Relaxed point defects in AgInSe2 (I-42d)

Each is one defect in a periodic cell, named by the atoms that it adds and removes. Nearby atoms may have rearranged, and its site needn't be the most stable one. Unless it was free, the lattice is the bulk crystal's, which may come from another functional.

One Se vacancy (Ag12In12Se23, charge +2), relaxed in r2SCAN:
47
Lattice="3.075 -9.2249 -5.937 3.075 9.2249 -5.937 9.2249 -3.075 5.937" pbc="T T T"
Ag 6.072 -3.409 -8.86
Ag 5.706 3.404 -8.473
In 9.636 -0.595 -8.435
Se 7.556 -1.652 -7.452
Se 4.602 1.371 -7.417
Se 4.374 -4.623 -7.285
In 6.572 -5.534 -6.44
In 6.115 6.132 -5.954
Ag 9.239 -3.073 -5.942
In 6.194 -0.009 -5.905
Se 10.86 -1.564 -4.481
Se 7.782 1.467 -4.497
Se 4.694 4.545 -4.471
Se 13.833 -4.75 -4.384
Se 7.699 -4.61 -4.357
Se 4.658 -1.461 -4.393
In 6.3 3.023 -3.073
In 12.295 -3.16 -3.009
In 6.114 -3.043 -2.96
Ag 3.02 0.084 -2.973
Ag 9.234 -6.286 -2.937
Ag 9.285 -0.094 -2.938
Se 4.622 1.658 -1.565
Se 10.725 -10.658 -1.523
Se 4.631 -4.586 -1.467
Se 10.655 -4.559 -1.548
Se 1.558 -1.53 -1.484
Se 7.645 -1.545 -1.486
Se 10.783 1.579 -1.539
Se 7.702 4.565 -1.5
Se 7.679 -7.791 -1.428
Ag 11.832 5.8 -0.365
Ag 12.348 0.018 -0.106
Ag 6.19 0.131 -0.075
Ag 6.205 -6.11 0.029
In 9.194 -3.034 -0.02
In 9.248 3.043 -0.032
In 9.316 -9.182 0.102
Ag 12.216 -5.857 0.064
Se 4.599 -1.486 1.351
Se 10.758 -1.503 1.404
Se 10.78 -7.574 1.485
Se 7.709 -4.543 1.496
Se 7.743 1.538 1.468
In 9.246 -0.04 2.891
In 9.212 -6.084 2.956
Ag 6.079 -3.007 2.955

One Se vacancy (Ag12In12Se23, charge -2), relaxed in r2SCAN:
47
Lattice="3.075 -9.2249 -5.937 3.075 9.2249 -5.937 9.2249 -3.075 5.937" pbc="T T T"
In 8.383 -0.085 -9.661
Ag 6.164 -2.984 -8.907
Ag 5.819 3.342 -8.726
Se 4.749 -4.683 -7.447
Se 7.743 -1.513 -7.387
Se 4.639 1.432 -7.415
Ag 3.232 -3.093 -6.058
Ag 9.321 -3.068 -5.935
In 6.231 -0.069 -5.925
Ag 3.098 3.067 -5.928
Ag 3.384 -9.195 -5.703
In 5.807 -6.385 -5.431
Se 7.732 -4.556 -4.488
Se 13.775 -4.591 -4.522
Se 7.672 1.608 -4.518
Se 4.682 4.632 -4.478
Se 4.662 -1.528 -4.417
Se 10.842 -1.479 -4.443
In 6.264 -3.078 -3.021
In 12.288 -3.091 -3
Ag 9.178 0.038 -2.986
Ag 3.225 0.108 -2.88
In 6.115 3.038 -2.946
Ag 9.043 -6.162 -2.847
Se 7.547 -7.999 -1.754
Se 4.71 -4.661 -1.565
Se 10.765 -4.585 -1.488
Se 1.63 -1.594 -1.505
Se 10.791 1.59 -1.502
Se 7.744 4.558 -1.538
Se 7.678 -1.532 -1.436
Se 4.597 1.716 -1.352
Se 10.944 -10.737 -1.343
In 9.154 -9.19 -0.154
Ag 6.411 -6.292 -0.149
In 3.209 -3.142 -0.038
In 9.255 -3.048 -0.006
Ag 5.99 -0.036 0.04
In 9.178 3.029 0.01
Se 10.695 -7.617 1.342
Se 7.718 -4.595 1.459
Se 10.738 -1.539 1.517
Se 7.681 1.518 1.52
Se 4.493 -1.592 1.566
In 9.253 -6.112 2.946
Ag 6.266 -2.967 3.037
In 9.272 0.077 3.014

One Se vacancy (Ag12In12Se23, charge -1, atomic moments summing to 0.7 μB), loosely relaxed in r2SCAN:
47
Lattice="3.075 -9.2249 -5.937 3.075 9.2249 -5.937 9.2249 -3.075 5.937" pbc="T T T"
Ag 6.147 -3.077 -8.809
Ag 5.742 3.401 -8.673
Se 7.731 -1.44 -7.489
Se 4.708 -4.769 -7.377
Se 4.601 1.449 -7.41
Ag 3.18 -3.096 -6.047
Ag 9.217 -3.049 -6.002
In 6.217 -0.047 -5.956
Ag 3.092 3.088 -5.916
In 5.98 -6.472 -5.651
Ag 3.472 -9.107 -5.591
Se 7.643 -4.607 -4.54
Se 13.86 -4.589 -4.469
Se 4.658 -1.535 -4.467
Se 10.793 -1.519 -4.473
Se 7.679 1.581 -4.514
Se 4.679 4.624 -4.445
In 5.601 -9.072 -3.599
In 6.202 -3.091 -3.034
In 12.295 -3.083 -3.019
Ag 9.193 0.027 -2.977
In 6.154 3.046 -2.954
Ag 9.077 -6.141 -2.921
Ag 3.139 0.039 -2.934
Se 7.544 -7.922 -1.754
Se 4.664 -4.64 -1.546
Se 10.767 -4.594 -1.525
Se 7.679 -1.574 -1.482
Se 10.786 1.592 -1.497
Se 7.732 4.562 -1.494
Se 1.586 -1.568 -1.445
Se 4.66 1.574 -1.436
Se 10.929 -10.759 -1.304
In 9.116 -9.219 -0.152
Ag 6.348 -6.261 -0.121
In 3.174 -3.117 -0.005
In 9.247 -3.075 -0.031
In 9.239 3.066 0.027
Ag 6.115 -0.052 0.098
Se 10.639 -7.617 1.342
Se 7.701 -4.583 1.46
Se 10.726 -1.551 1.49
Se 7.736 1.541 1.534
Se 4.519 -1.566 1.561
In 9.227 -6.089 2.961
In 9.25 0.006 3.013
Ag 6.248 -2.985 3.062

One In vacancy (Ag12In11Se24, charge -3), relaxed in r2SCAN:
47
Lattice="3.075 -9.2249 -5.937 3.075 9.2249 -5.937 9.2249 -3.075 5.937" pbc="T T T"
Ag 6.143 0.001 -11.778
In 9.15 -0.125 -8.85
Ag 5.979 2.979 -8.761
Ag 6.348 -2.985 -8.748
Se 4.608 -4.624 -7.411
Se 7.554 -1.239 -7.277
Se 4.725 1.291 -7.265
Ag 9.049 -2.974 -6.109
Ag 3.205 2.993 -6.079
In 6.165 -6.157 -5.946
In 12.249 0.011 -5.937
In 6.156 6.09 -5.942
Ag 3.156 -2.946 -5.777
Ag 9.16 2.933 -5.78
Se 4.878 -1.423 -4.617
Se 7.437 1.409 -4.62
Se 7.636 -4.603 -4.455
Se 10.758 -1.552 -4.488
Se 4.675 -7.652 -4.417
Se 13.783 -4.627 -4.372
Se 4.64 4.614 -4.428
In 6.009 -3.025 -3.057
Ag 3.193 -0.194 -3.096
Ag 9.12 0.15 -3.106
In 6.264 2.991 -3.069
Ag 9.229 -6.122 -2.962
In 12.312 3.057 -2.961
Ag 9.197 6.133 -2.96
In 12.355 -2.912 -2.899
Se 10.765 -10.713 -1.479
Se 7.683 -7.733 -1.527
Se 4.633 -4.622 -1.479
Se 10.789 -4.556 -1.497
Se 1.539 -1.577 -1.471
Se 7.706 -1.612 -1.546
Se 4.586 1.591 -1.547
Se 10.753 1.568 -1.478
Se 7.647 4.571 -1.453
Ag 6.173 0.015 -0.09
In 9.233 -3.071 -0.03
In 9.251 3.123 0.01
Se 4.581 -1.534 1.436
Se 10.735 -7.692 1.469
Se 7.736 -4.633 1.472
Se 10.746 -1.551 1.483
Se 7.746 1.531 1.47
In 9.267 -0.002 2.967

One In vacancy (Ag12In11Se24, charge -2, atomic moments summing to 0.7 μB), relaxed in r2SCAN:
47
Lattice="3.075 -9.2249 -5.937 3.075 9.2249 -5.937 9.2249 -3.075 5.937" pbc="T T T"
Ag 6.153 0.003 -11.794
In 9.152 -0.103 -8.856
Ag 6.341 -3.01 -8.778
Ag 6.012 3.026 -8.802
Se 4.61 -4.615 -7.403
Se 7.552 -1.283 -7.291
Se 4.718 1.366 -7.301
Ag 9.078 -2.988 -6.066
In 6.17 -6.156 -5.951
Ag 3.158 3.012 -6.025
In 12.256 -0.008 -5.942
In 6.163 6.11 -5.937
Ag 3.133 -2.958 -5.762
Ag 9.147 2.937 -5.785
Se 4.873 -1.421 -4.64
Se 7.424 1.414 -4.623
Se 7.634 -4.589 -4.455
Se 10.763 -1.553 -4.462
Se 4.673 -7.649 -4.416
Se 13.801 -4.642 -4.392
Se 4.657 4.6 -4.435
Ag 3.198 -0.202 -3.101
Ag 9.116 0.151 -3.124
Ag 9.215 -6.122 -2.967
In 6.016 -3.01 -3.049
In 6.261 2.988 -3.043
In 12.31 3.07 -2.954
Ag 9.21 6.135 -2.972
In 12.367 -2.979 -2.905
Se 7.715 -1.601 -1.553
Se 10.77 -10.72 -1.48
Se 7.678 -7.732 -1.511
Se 4.641 -4.612 -1.468
Se 10.787 -4.571 -1.487
Se 1.547 -1.571 -1.472
Se 4.582 1.582 -1.547
Se 10.749 1.554 -1.492
Se 7.657 4.583 -1.458
Ag 6.168 0.004 -0.093
In 9.231 -3.064 -0.023
In 9.235 3.102 0.011
Se 10.725 -7.695 1.476
Se 7.734 -4.636 1.464
Se 10.746 -1.56 1.5
Se 4.581 -1.526 1.45
Se 7.732 1.525 1.474
In 9.265 0.008 2.977

One interstitial Se atom (Ag12In12Se25, charge -2), loosely relaxed in r2SCAN:
49
Lattice="3.075 -9.2249 -5.937 3.075 9.2249 -5.937 9.2249 -3.075 5.937" pbc="T T T"
Ag 6.284 -0.064 -11.767
Ag 6.238 -3.319 -9.13
Ag 6.068 3.042 -8.763
Se 7.539 -1.442 -7.621
Se 4.678 -4.658 -7.427
Se 4.346 1.734 -7.228
Ag 8.953 -2.964 -6.07
In 6 0.058 -6.075
In 6.246 -6.167 -5.971
Ag 9.177 3.085 -5.735
Se 10.849 -1.652 -4.675
Se 4.639 -1.588 -4.515
Se 7.694 1.205 -4.54
Se 4.712 -7.588 -4.387
Se 7.675 -4.603 -4.433
Se 13.827 -4.395 -4.186
Se 5.197 4.456 -4.242
Ag 3.255 0.167 -3.08
Ag 9.282 -6.18 -2.974
In 6.064 -3.149 -2.977
Ag 9.165 -0.67 -3.025
In 6.199 -9.181 -2.926
In 12.249 -2.917 -2.865
In 6.726 2.992 -2.842
Ag 9.252 6.15 -2.792
In 12.245 3.011 -2.582
Se 9.835 1.76 -2.365
Se 10.733 -4.544 -1.452
Se 1.78 -1.368 -1.537
Se 4.785 1.654 -1.516
Se 10.854 -10.665 -1.38
Se 7.701 -7.65 -1.422
Se 4.597 -4.586 -1.393
Se 7.529 -1.71 -1.36
Se 7.796 4.666 -1.159
Ag 11.109 -0.017 -0.778
Ag 12.264 -6.22 -0.001
Se 12.096 2.311 0.007
In 9.572 3.102 0.035
In 9.277 -9.123 0.059
In 9.163 -3.161 0.096
In 3.097 -2.976 0.097
Ag 6.2 0.142 0.1
Se 10.714 -1.499 1.386
Se 7.892 1.621 1.493
Se 10.686 -7.618 1.639
Se 4.688 -1.466 1.583
Se 7.764 -4.626 1.66
In 9.264 -0.005 2.971

One interstitial Se atom (Ag12In12Se25, charge -1, atomic moments summing to 0.7 μB), relaxed in r2SCAN:
49
Lattice="3.075 -9.2249 -5.937 3.075 9.2249 -5.937 9.2249 -3.075 5.937" pbc="T T T"
Ag 6.264 -0.039 -11.763
Ag 6.296 -3.199 -9.196
Ag 6.081 3.036 -8.767
Se 7.554 -1.404 -7.553
Se 4.71 -4.615 -7.476
Se 4.405 1.717 -7.201
In 6.199 -6.129 -5.962
Ag 8.973 -2.973 -6.05
In 6.038 0.069 -5.979
Ag 9.198 3.097 -5.757
Se 10.89 -1.688 -4.65
Se 4.646 -1.591 -4.498
Se 4.701 -7.587 -4.386
Se 7.683 -4.612 -4.435
Se 7.698 1.319 -4.441
Se 5.087 4.517 -4.375
Se 13.822 -4.421 -4.229
Ag 3.23 0.124 -3.064
In 6.1 -3.144 -2.98
Ag 9.182 -0.678 -3.037
In 6.197 -9.154 -2.916
Ag 9.265 -6.173 -2.949
In 12.295 -2.938 -2.826
In 6.52 3.048 -2.834
Ag 9.294 6.176 -2.802
In 12.315 3.034 -2.64
Se 9.934 1.726 -2.335
Se 1.75 -1.403 -1.488
Se 4.717 1.642 -1.497
Se 10.872 -10.651 -1.381
Se 7.706 -7.658 -1.396
Se 4.628 -4.591 -1.414
Se 10.751 -4.557 -1.448
Se 7.547 -1.703 -1.358
Se 7.761 4.676 -1.245
Ag 11.086 -0.179 -0.828
Ag 12.289 -6.232 -0.022
Se 11.938 2.16 -0.034
In 9.286 -9.138 0.068
In 9.167 -3.18 0.092
In 3.205 -2.947 0.069
Ag 6.195 0.132 0.075
In 9.453 3.128 0.061
Se 10.704 -1.537 1.414
Se 7.848 1.607 1.501
Se 10.723 -7.629 1.626
Se 4.704 -1.445 1.605
Se 7.766 -4.637 1.665
In 9.281 0.011 2.971

One interstitial Ag atom (Ag13In12Se24, charge +1), relaxed in r2SCAN:
49
Lattice="3.075 -9.2249 -5.937 3.075 9.2249 -5.937 9.2249 -3.075 5.937" pbc="T T T"
Ag 6.159 -0.006 -11.839
Ag 6.155 -3.06 -8.86
In 9.235 -0.014 -8.891
Ag 6.128 3.089 -8.871
Se 4.567 -4.617 -7.422
Se 7.736 -1.537 -7.401
Se 4.617 1.476 -7.423
In 6.17 -0.025 -5.974
In 6.003 -6.132 -5.906
Ag 9.219 -6.141 -5.891
Ag 9.249 -3.184 -5.927
In 12.284 0.009 -5.929
Ag 3.115 3.069 -5.939
Se 10.786 -1.566 -4.483
Se 4.656 -1.537 -4.479
Se 7.675 1.5 -4.485
Se 4.63 4.648 -4.457
Se 4.616 -7.707 -4.4
Se 7.509 -4.576 -4.394
Se 13.827 -4.602 -4.419
In 6.154 3.062 -3.105
Ag 9.221 -6.133 -2.989
In 12.287 -3.066 -2.974
Ag 2.995 -0.115 -3.042
Ag 9.233 -0.041 -2.977
In 6.087 -2.967 -2.855
Se 4.508 1.615 -1.557
Se 7.788 4.53 -1.57
Se 7.704 -7.723 -1.503
Se 4.604 -4.573 -1.46
Se 10.74 -4.554 -1.497
Se 1.511 -1.579 -1.464
Se 10.815 1.525 -1.538
Se 10.752 -10.751 -1.439
Se 7.681 -1.513 -1.424
Ag 6.17 -6.164 -0.008
Ag 12.257 -6.121 0.009
In 3.072 -3.063 -0.004
In 9.214 -3.075 0.005
Ag 6.14 0.129 0.026
In 9.396 3.049 -0.02
Se 4.574 -1.495 1.445
Se 10.734 -7.698 1.477
Se 7.726 -4.623 1.479
Se 10.742 -1.536 1.466
Se 7.873 1.54 1.533
In 9.25 -6.152 2.944
Ag 6.215 -2.964 2.863
In 9.273 -0.104 3.047

One interstitial In atom (Ag12In13Se24, charge +3), loosely relaxed in r2SCAN:
49
Lattice="3.075 -9.2249 -5.937 3.075 9.2249 -5.937 9.2249 -3.075 5.937" pbc="T T T"
Ag 6.107 -3.037 -8.868
In 9.189 0.032 -8.893
Se 4.609 -4.644 -7.445
Se 7.649 -1.482 -7.429
Se 4.684 1.534 -7.364
Ag 3.114 -9.131 -5.98
In 6.115 -6.103 -5.903
Ag 3.106 -3.085 -5.942
Ag 9.14 -2.986 -5.882
In 6.137 -0.048 -5.87
Ag 9.268 3.043 -5.903
Ag 3.155 3.015 -5.815
In 3.07 6.075 -5.754
Se 4.631 -7.68 -4.455
Se 7.669 -4.617 -4.457
Se 13.664 -4.587 -4.533
Se 10.874 -1.596 -4.47
Se 4.62 -1.577 -4.41
Se 7.674 1.525 -4.431
Se 4.845 4.654 -4.431
Ag 9.166 -0.198 -3.116
Ag 3.105 0.076 -3.091
Ag 3.072 -6.147 -2.983
In 6.207 -3.078 -2.981
Ag 9.141 -6.128 -2.896
Ag 9.158 6.117 -2.912
In 12.239 -2.963 -2.758
In 6.166 2.817 -2.798
Se 4.71 -4.667 -1.552
Se 10.762 -10.767 -1.541
Se 7.672 -7.758 -1.455
Se 10.753 -4.606 -1.454
Se 1.526 -1.766 -1.456
Se 7.673 -1.551 -1.462
Se 10.712 1.676 -1.46
Se 7.514 4.621 -1.519
Se 4.503 1.488 -1.399
In 9.244 -9.275 -0.067
In 3.437 -3.102 -0.012
In 9.214 -3.064 -0.026
Ag 6.165 0.001 0.02
In 8.884 3.113 0.024
Se 10.763 -7.757 1.413
Se 7.665 -4.548 1.469
Se 10.69 -1.529 1.48
Se 4.629 -1.482 1.551
Se 7.628 1.525 1.569
In 9.194 -6.192 2.668
In 9.213 0.002 2.977

One interstitial In atom (Ag12In13Se24, charge +1), relaxed in r2SCAN:
49
Lattice="3.075 -9.2249 -5.937 3.075 9.2249 -5.937 9.2249 -3.075 5.937" pbc="T T T"
Ag 5.807 -2.797 -8.639
Se 7.727 -1.555 -7.45
Se 4.754 1.43 -7.541
Se 4.502 -4.659 -7.257
In 6.229 -0.048 -5.958
In 12.237 -0.004 -5.972
Ag 9.161 3.018 -5.978
In 6.151 -6.148 -5.895
Ag 9.237 -3.081 -5.898
Ag 3.433 2.181 -5.512
Se 13.725 -4.505 -4.563
Se 4.828 4.468 -4.585
Se 4.617 -7.69 -4.473
Se 7.653 -4.595 -4.461
Se 4.665 -1.505 -4.472
Se 10.77 -1.518 -4.448
Se 7.705 1.459 -4.438
Ag 3.078 -6.045 -3.065
In 6.118 -9.249 -3.042
In 6.153 -3.06 -3.005
In 12.256 -3.047 -2.978
In 6.213 2.976 -2.96
Ag 9.133 -6.129 -2.911
Ag 3.15 -0.011 -2.944
Ag 9.283 -0.015 -2.883
Se 4.64 -4.584 -1.551
Se 7.619 4.678 -1.599
Se 10.705 -10.712 -1.52
Se 7.618 -7.764 -1.519
Se 10.762 -4.584 -1.512
Se 1.522 -1.582 -1.532
Se 7.67 -1.569 -1.505
Se 4.601 1.596 -1.472
Se 10.722 1.694 -1.506
In 9.143 -3.152 -0.08
In 3.107 -3.069 -0.125
In 9.045 3.195 -0.083
Ag 6.151 -0.018 -0.015
Ag 12.235 -6.081 0.095
In 11.299 1.426 1.285
Se 10.653 -7.681 1.441
Se 7.639 -4.647 1.411
Se 4.535 -1.545 1.416
Se 7.583 1.631 1.455
Se 10.535 -1.728 1.618
In 9.192 -6.105 2.889
Ag 6.166 -3.031 2.869
In 9.092 0.097 2.978
Ag 9.246 -3.025 5.855

One interstitial In atom (Ag12In13Se24, charge +2, atomic moments summing to 0.7 μB), loosely relaxed in r2SCAN:
49
Lattice="3.075 -9.2249 -5.937 3.075 9.2249 -5.937 9.2249 -3.075 5.937" pbc="T T T"
Ag 6.091 -3.076 -9.017
Se 7.685 -1.589 -7.54
Se 4.718 1.449 -7.477
Se 4.59 -4.621 -7.401
In 6.237 -0.103 -6.004
In 6.136 -6.144 -5.913
Ag 9.141 -3.019 -5.866
In 12.186 -0.009 -5.901
Ag 9.212 3.068 -5.941
Ag 3.706 2.039 -5.205
Se 4.609 -7.67 -4.469
Se 13.747 -4.541 -4.514
Se 4.654 -1.539 -4.506
Se 7.68 1.482 -4.488
Se 4.782 4.562 -4.539
Se 7.639 -4.621 -4.442
Se 10.753 -1.559 -4.394
Ag 3.138 0.065 -3.096
In 6.122 -9.227 -3.03
Ag 3.084 -6.077 -3.009
In 6.135 -3.072 -2.999
In 6.213 2.969 -2.951
Ag 9.154 -6.156 -2.904
In 12.266 -3.069 -2.92
Ag 9.197 -0.035 -2.928
Se 1.559 -1.512 -1.567
Se 7.534 4.744 -1.598
Se 7.622 -7.756 -1.49
Se 4.633 -4.586 -1.516
Se 10.759 -4.603 -1.466
Se 7.623 -1.554 -1.488
Se 4.582 1.582 -1.495
Se 10.591 1.768 -1.548
Se 10.66 -10.754 -1.42
In 9.127 -3.129 -0.106
In 3.134 -3.002 -0.146
In 8.997 3.339 -0.065
Ag 0.042 0.003 -0.034
Ag 6.153 0.055 0.01
Ag 12.26 -6.182 0.061
In 11.244 1.21 0.993
Se 4.555 -1.51 1.424
Se 10.662 -7.711 1.479
Se 7.677 -4.602 1.461
Se 7.68 1.631 1.465
Se 10.485 -1.548 1.581
In 9.251 -6.08 2.903
Ag 6.137 -3.017 2.895
In 9 0.098 3.146

Se in place of one Ag atom (Ag11In12Se25, charge +3), loosely relaxed in r2SCAN:
48
Lattice="3.075 -9.2249 -5.937 3.075 9.2249 -5.937 9.2249 -3.075 5.937" pbc="T T T"
Ag 6.177 -3.096 -8.905
Ag 6.113 3.099 -8.895
In 9.228 -0.121 -8.797
Se 4.56 -4.596 -7.446
Se 7.634 -1.544 -7.37
Se 4.642 1.5 -7.435
In 6.192 -6.061 -6.08
Ag 9.181 -3.136 -5.899
In 6.119 0 -5.896
In 12.242 0.039 -5.859
Ag 3.107 3.033 -5.939
In 6.245 6.085 -5.808
Se 4.605 -7.701 -4.482
Se 13.829 -4.631 -4.473
Se 10.763 -1.56 -4.47
Se 7.661 1.536 -4.475
Se 4.636 4.593 -4.456
Se 7.591 -4.662 -4.419
Se 4.607 -1.541 -4.433
In 6.142 -3.043 -2.966
Ag 9.205 0.002 -2.977
In 6.152 3.044 -2.995
In 12.192 3.056 -3.037
Ag 9.174 6.141 -2.957
Ag 9.18 -6.16 -2.943
In 12.277 -3.005 -2.943
Ag 3.079 -0.017 -2.927
Se 10.757 -10.709 -1.516
Se 7.66 -7.727 -1.479
Se 4.588 -4.571 -1.506
Se 10.774 -4.594 -1.546
Se 7.684 -1.556 -1.491
Se 10.79 1.528 -1.496
Se 4.619 1.556 -1.483
Se 7.648 4.575 -1.493
Se 1.557 -1.586 -1.446
In 9.249 -3.071 -0.072
In 9.189 3.023 -0.123
Ag 6.144 -6.112 0.029
Ag 12.278 -6.102 0.003
Se 0.079 0.035 -0.018
Ag 6.224 0.063 0.005
Se 10.734 -7.651 1.481
Se 7.718 -4.549 1.461
Se 10.774 -1.588 1.451
Se 4.623 -1.475 1.492
Se 7.753 1.592 1.522
In 9.335 0.016 2.855

Se in place of one Ag atom (Ag11In12Se25, charge +1), relaxed in r2SCAN:
48
Lattice="3.075 -9.2249 -5.937 3.075 9.2249 -5.937 9.2249 -3.075 5.937" pbc="T T T"
Ag 5.993 -3.012 -9.037
In 9.215 -0.136 -8.87
Ag 6.003 3.083 -8.831
Se 7.604 -1.565 -7.47
Se 4.608 -4.611 -7.431
Se 4.559 1.42 -7.437
In 6.249 -6.038 -6.022
Ag 9.224 -3.042 -5.976
In 6.145 -0.014 -5.954
Ag 3.095 3.048 -5.959
Ag 3.062 -3.101 -5.912
Ag 9.252 3.069 -5.909
In 6.206 6.019 -5.862
In 12.172 0.023 -5.796
Se 13.727 -4.552 -4.578
Se 4.69 -7.591 -4.484
Se 4.674 -1.579 -4.481
Se 7.64 1.522 -4.473
Se 7.694 -4.594 -4.432
Se 10.717 -1.562 -4.379
Se 4.606 4.591 -4.426
Ag 3.188 0.083 -3.094
In 12.25 -3.184 -2.984
In 6.154 -3.085 -2.964
In 6.15 3.054 -2.984
Ag 9.201 -6.168 -2.933
Ag 9.166 0.023 -2.911
In 12.236 3.078 -2.894
Ag 9.233 6.152 -2.852
Se 1.778 -1.657 -1.579
Se 7.636 -7.773 -1.5
Se 4.622 -4.649 -1.516
Se 7.661 -1.601 -1.454
Se 4.63 1.566 -1.475
Se 7.651 4.544 -1.478
Se 10.751 -10.624 -1.417
Se 10.721 -4.62 -1.439
Se 10.725 1.568 -1.432
Se 0.578 0.486 -0.467
In 9.203 -3.097 0.018
Ag 6.135 -0.029 0.007
In 9.15 3.052 0.053
Se 10.668 -7.658 1.514
Se 7.702 -4.596 1.546
Se 4.599 -1.585 1.505
Se 10.709 -1.539 1.47
Se 7.662 1.496 1.514
In 9.268 0.036 2.94

Ag in place of one Se atom (Ag13In12Se23, charge +1), relaxed in r2SCAN:
48
Lattice="3.075 -9.2249 -5.937 3.075 9.2249 -5.937 9.2249 -3.075 5.937" pbc="T T T"
Ag 6.195 -3.143 -8.77
Ag 5.818 3.351 -8.645
Se 4.665 1.39 -7.46
Se 7.724 -1.479 -7.427
Se 4.641 -4.729 -7.349
Ag 9.246 -3.104 -5.966
Ag 3.136 -3.036 -6
Ag 3.175 3.03 -5.994
In 6.194 -0.052 -5.879
In 12.25 -0.007 -5.937
Ag 9.247 3.025 -5.865
In 6.161 6.124 -5.88
In 6.081 -6.29 -5.79
Se 7.61 -4.609 -4.49
Ag 4.167 -7.68 -4.385
Se 13.813 -4.717 -4.363
Se 4.636 -1.539 -4.423
Se 10.782 -1.548 -4.444
Se 7.63 1.531 -4.399
Se 4.638 4.583 -4.425
In 6.085 -9.141 -3.053
Ag 9.161 -6.151 -3.007
In 6.146 -3.088 -2.961
In 12.261 -3.12 -2.991
Ag 3.086 0.06 -2.963
Ag 9.211 -0.01 -2.919
In 6.12 3.057 -2.905
Se 10.804 -10.677 -1.452
Se 7.659 -7.73 -1.501
Se 10.739 -4.605 -1.503
Se 1.594 -1.587 -1.482
Se 7.674 -1.597 -1.466
Se 10.805 1.547 -1.484
Se 7.724 4.551 -1.476
Se 4.632 -4.603 -1.445
Se 4.597 1.547 -1.406
Ag 12.026 5.873 -0.211
In 9.234 -3.085 -0.005
Ag 6.153 -0.037 0.05
In 9.236 3.017 -0.001
Se 10.718 -7.639 1.405
Se 10.755 -1.534 1.446
Se 7.727 -4.6 1.502
Se 4.556 -1.543 1.538
Se 7.73 1.525 1.509
In 9.285 0.009 2.942
In 9.226 -6.139 2.976
Ag 6.189 -3.05 3.012

Ag in place of one Se atom (Ag13In12Se23, charge +3), loosely relaxed in r2SCAN:
48
Lattice="3.075 -9.2249 -5.937 3.075 9.2249 -5.937 9.2249 -3.075 5.937" pbc="T T T"
Ag 6.291 -0.188 -9.032
Ag 6.146 -3.288 -8.823
In 9.738 -0.519 -8.493
Ag 5.741 3.349 -8.523
Se 4.618 1.325 -7.465
Se 4.402 -4.564 -7.339
Se 7.722 -1.623 -7.337
In 6.545 -5.546 -6.449
Ag 3.141 3.152 -6.019
Ag 9.432 -3.302 -5.782
In 6.204 0.002 -5.794
Se 10.824 -1.469 -4.517
Se 7.788 1.561 -4.524
Se 4.684 4.607 -4.479
Se 13.659 -4.765 -4.37
Se 7.659 -4.613 -4.368
Se 4.63 -1.457 -4.38
In 6.264 3.067 -3.087
Ag 9.246 -6.259 -2.997
In 12.104 -3.124 -3.013
In 6.111 -3.027 -2.953
Ag 9.228 -0.029 -2.965
Ag 2.981 0.068 -2.952
Se 10.832 1.562 -1.602
Se 4.614 1.673 -1.592
Se 7.762 4.592 -1.588
Se 10.826 -10.655 -1.495
Se 4.628 -4.592 -1.492
Se 10.605 -4.566 -1.507
Se 7.647 -1.516 -1.508
Se 7.743 -7.738 -1.434
Se 1.528 -1.499 -1.44
In 9.219 2.967 -0.167
Ag 11.858 5.822 -0.185
Ag 6.213 0.186 -0.113
Ag 6.258 -6.057 -0.007
In 3.057 -3.082 -0.048
In 9.167 -2.991 -0.007
In 9.381 -9.161 0.069
Ag 12.225 -5.863 0.051
Se 4.633 -1.456 1.293
Se 10.8 -1.494 1.372
Se 10.808 -7.556 1.492
Se 7.701 -4.502 1.511
Se 7.769 1.55 1.451
In 9.235 -6.037 2.93
Ag 6.13 -2.879 2.944
In 9.3 -0.02 2.864

Ag in place of one Se atom (Ag13In12Se23, charge -1), relaxed in r2SCAN:
48
Lattice="3.075 -9.2249 -5.937 3.075 9.2249 -5.937 9.2249 -3.075 5.937" pbc="T T T"
Ag 6.415 -2.875 -9.031
In 8.769 -0.045 -8.922
Ag 5.916 3.292 -8.653
Se 4.651 -4.365 -7.718
Se 4.692 1.381 -7.384
Se 7.77 -1.741 -7.111
Ag 3.196 -3.051 -5.991
Ag 3.131 3.022 -5.957
In 5.698 -6.077 -5.927
Ag 9.436 -3.315 -5.757
In 6.214 -0.139 -5.849
Ag 4.183 -7.705 -4.494
Se 7.586 -4.685 -4.484
Se 13.817 -4.6 -4.506
Se 7.664 1.545 -4.463
Se 4.711 4.598 -4.512
Se 10.849 -1.526 -4.398
Se 4.612 -1.531 -4.341
In 6.225 -3.111 -2.998
In 12.328 -3.105 -2.963
Ag 9.143 -6.156 -2.934
Ag 9.196 0.006 -2.938
Ag 3.188 0.196 -2.892
In 6.151 3.056 -2.943
Se 7.666 -7.89 -1.583
Se 7.804 4.569 -1.564
Se 10.84 -10.6 -1.511
Se 4.711 -4.617 -1.458
Se 10.754 -4.576 -1.493
Se 1.682 -1.595 -1.535
Se 10.836 1.566 -1.507
Se 7.652 -1.554 -1.443
Se 4.585 1.767 -1.371
Ag 12.11 5.917 -0.37
In 9.198 -9.203 -0.013
Ag 6.311 -6.278 -0.044
In 3.207 -3.08 0.034
In 9.248 -3.041 -0.013
Ag 5.979 -0.034 -0.004
In 9.238 3.039 -0.034
Se 10.777 -7.657 1.422
Se 7.66 1.558 1.397
Se 7.769 -4.619 1.47
Se 10.723 -1.506 1.495
Se 4.517 -1.525 1.597
Ag 6.262 -2.986 2.936
In 9.259 0.166 2.903
In 9.292 -6.134 2.953
